Relaxed surfaces of LiInMg2Te4 (I-42m)

Miller indices refer to the conventional cell with roughly a = 6.4 Å, c = 12.8 Å. A slab's termination, or an adsorbate's site, needn't be the most stable one. Unless it was free, the lattice is the bulk crystal's, which may come from another functional.

A (110) slab (3 In, 3 Li, 6 Mg and 12 Te atoms), relaxed in r2SCAN+rVV10 with the first 8 atoms held:
24
Lattice="7.828 0 0 -2.5151 7.413 0 0 0 25.7702" pbc="T T F"
In 0 0 11.73
Te 0.06 2.799 11.73
Li 2.656 3.706 11.73
Te 2.682 6.457 11.73
Mg 3.914 0 14.01
Te 3.942 2.785 13.98
Mg -1.258 3.706 14.01
Te -1.23 6.492 14.04
Te -0.079 2.835 7
Te 2.603 6.577 7
Li 7.629 0.142 7.519
In 2.25 3.998 7.738
Mg -1.22 3.667 9.384
Mg 1.448 7.39 9.384
Te 3.97 2.765 9.513
Te -1.185 6.459 9.461
Te 0.032 2.693 16.266
In 2.645 3.715 16.303
Te 2.773 6.518 16.266
Li -2.396 7.328 16.496
Mg 3.5 0.154 18.08
Mg 6.292 4.049 18.08
Te 3.858 2.845 18.661
Te -1.338 6.569 18.907

A (102) slab (5 In, 5 Li, 10 Mg and 20 Te atoms), relaxed in r2SCAN+rVV10:
40
Lattice="6.449 0 0 0 18.1188 0 0 0 23.441" pbc="T T F"
Te 1.632 0.016 6.945
Te 1.523 8.987 6.946
Te 1.517 13.651 6.906
Te 1.604 4.469 7.148
Li 2.897 11.372 7.3
Mg 2.895 15.787 7.675
Mg 2.904 6.828 7.772
In 2.904 2.166 7.927
Te 4.898 11.356 9.241
In 0.123 9.128 9.314
Mg 0.202 13.561 9.271
Li 0.183 18.044 9.344
Te 4.996 15.855 9.446
Mg 0.078 4.534 9.507
Te 4.953 6.803 9.555
Te 5.02 2.185 9.666
Mg 3.333 11.343 11.515
Li 3.271 6.764 11.721
Te 1.711 9.059 11.662
Te 1.67 13.571 11.722
In 3.371 15.823 11.721
Te 1.67 18.076 11.719
Te 1.711 4.469 11.779
Mg 3.333 2.185 11.926
Te 5.02 11.343 13.775
Te 4.953 6.725 13.886
Mg 0.078 8.994 13.934
Te 4.996 15.792 13.995
In 0.123 4.4 14.127
Li 0.183 13.603 14.097
Te 4.898 2.172 14.2
Mg 0.202 18.085 14.17
In 2.904 11.362 15.515
Mg 2.904 6.7 15.669
Mg 2.895 15.859 15.766
Li 2.897 2.156 16.141
Te 1.604 9.059 16.293
Te 1.523 4.541 16.495
Te 1.632 13.512 16.496
Te 1.517 17.996 16.535

A (101) slab (6 In, 6 Li, 12 Mg and 24 Te atoms), relaxed in r2SCAN+rVV10 with the first 26 atoms held:
48
Lattice="7.828 0 0 -2.5151 11.753 0 0 0 31.5974" pbc="T T F"
Mg 3.914 5.308 11.484
Mg -1.258 11.184 11.484
Te -0.06 1.773 12.218
Te 2.596 7.65 12.218
Li 5.172 1.201 12.922
Li 0 7.077 12.922
Te 3.886 3.528 13.627
Te -1.286 9.405 13.627
Mg 1.258 2.97 14.361
Mg 3.914 8.847 14.361
Te -0.025 5.343 15.057
Te 2.631 11.219 15.057
In 5.172 4.74 15.799
In 0 10.616 15.799
Te 1.23 1.237 16.541
Te 3.886 7.113 16.541
Mg 6.429 0.632 17.237
Mg 1.258 6.509 17.237
Te 5.112 2.974 17.971
Te -0.06 8.851 17.971
Li 2.515 2.402 18.675
Li 5.172 8.278 18.675
Te 1.23 4.729 19.379
Te 3.886 10.606 19.379
Mg 6.429 4.171 20.113
Mg 1.258 10.048 20.113
Li 7.474 0.131 7.632
Te 1.496 8.347 7.641
Te 6.605 2.606 7.734
Mg -0.727 7.791 9.006
Mg 4.354 2.112 9.179
Te 2.692 4.273 9.19
Te 5.328 9.901 9.332
In 2.619 9.276 9.933
In 0.151 3.49 9.998
Te -1.243 5.823 10.823
Te 1.401 11.711 10.804
Te 2.435 0.638 20.81
Te 5.026 6.514 20.758
In 7.571 0.165 21.59
In 2.42 5.8 21.674
Te 1.146 8.278 22.275
Te 6.437 2.564 22.404
Mg 3.698 2.4 22.508
Mg -1.592 8.195 22.501
Te 2.461 4.313 23.926
Te 5.271 10.305 23.885
Li 2.81 9.394 23.997

A (103) slab (6 In, 6 Li, 12 Mg and 24 Te atoms), relaxed in r2SCAN+rVV10 with the first 18 atoms held:
48
Lattice="12.0191 0 0 3.4603 12.4252 0 0 0 24.9717" pbc="T T F"
Li 6.829 1.446 10.714
Li 8.559 7.658 10.714
Te 9.373 2.389 11.161
Te 11.104 8.601 11.161
Mg 11.108 0.254 11.6
Mg 12.838 6.466 11.6
Te 1.655 1.235 12.062
Te 3.385 7.447 12.062
In 5.098 5.275 12.486
In 6.829 11.487 12.486
Te 5.958 0.036 12.91
Te 7.688 6.249 12.91
Mg 9.378 4.083 13.372
Mg 11.108 10.295 13.372
Te 11.966 5.014 13.811
Te 13.696 11.226 13.811
Li 1.638 2.891 14.258
Li 3.368 9.104 14.258
Li 4.856 10.633 7.292
Te 4.526 7.748 7.361
Te 2.493 0.791 7.473
Te 8.637 6.199 8.299
Te 10.444 12.405 8.278
Mg 5.923 5.773 8.541
Mg 7.823 11.75 8.661
Te 12.927 4.889 9.27
Te 14.663 11.159 9.275
In 10.256 4.387 9.45
In 12.002 10.567 9.453
Mg 2.418 2.496 9.632
Mg 4.187 8.825 9.8
Te 5.059 3.653 10.173
Te 6.85 9.758 10.301
Te 5.932 10.002 14.667
Te 4.28 3.879 14.8
Mg 7.748 7.836 15.174
Mg 5.924 1.515 15.335
In 10.442 0.992 15.491
In 12.29 7.135 15.549
Te 8.436 2.806 15.702
Te 10.291 9.01 15.696
Mg 6.091 12.218 16.307
Mg 4.679 6.126 16.437
Te 0.73 1.713 16.664
Te 2.571 7.893 16.701
Te 4.989 0.102 17.496
Te 6.888 7.107 17.615
Li 8.116 9.752 17.657
